Relaxed structures from a DFT study of the aqueous cleavage of the Si-C bond of SiF3-CH3 (a cluster model of a low-k organosilicate) by OH⁻; 1 further explicit water

They can include metastable forms and fragments. Learned potentials proposed many of the starting structures.

The reactants' complex (1 C, 3 F, 6 H, 2 O and 1 Si atoms, charge -1, singlet), relaxed in B3LYP-D4 in a continuum of water:
13
pbc="F F F"
F -0.382 2.951 -1.076
Si 0.106 1.488 -0.635
F -0.611 0.508 -1.673
F 1.662 1.468 -1.001
C -0.258 1.159 1.112
O -1.09 -2.299 0.357
O 1.263 -1.7 -0.398
H -1.346 1.194 1.279
H 0.118 0.17 1.407
H 0.22 1.93 1.738
H -1.207 -3.259 0.362
H 0.294 -1.97 -0.11
H 1.231 -1.641 -1.363

The products' complex (1 C, 3 F, 6 H, 2 O and 1 Si atoms, charge -1, singlet), relaxed in B3LYP-D4 in a continuum of water:
13
pbc="F F F"
F 0.391 -0.054 1.759
Si 1.615 -0.285 0.561
F 2.699 -0.547 1.775
F 2.852 -0.519 -0.575
C -2.093 0.351 -0.863
O 1.415 1.278 0.007
O 0.806 -1.607 -0.063
H -1.396 0.223 -1.705
H -3.097 0.581 -1.247
H -2.126 -0.577 -0.275
H 0.716 1.759 0.473
H -1.743 1.175 -0.224
H -0.039 -1.778 0.377

An intermediate (1 C, 3 F, 6 H, 2 O and 1 Si atoms, charge -1, singlet), relaxed in B3LYP-D4 in a continuum of water:
13
pbc="F F F"
F -0.472 -1.513 1.61
Si -0.511 -0.365 0.414
F 0.804 -1.177 -0.345
F -1.73 0.47 1.345
C -1.692 -0.619 -1.012
O 3.191 1.16 0.121
O 0.496 0.984 0.567
H -2.094 0.351 -1.348
H -1.235 -1.126 -1.874
H -2.555 -1.218 -0.675
H 3.493 0.272 -0.118
H 0.087 1.721 1.044
H 2.219 1.061 0.271
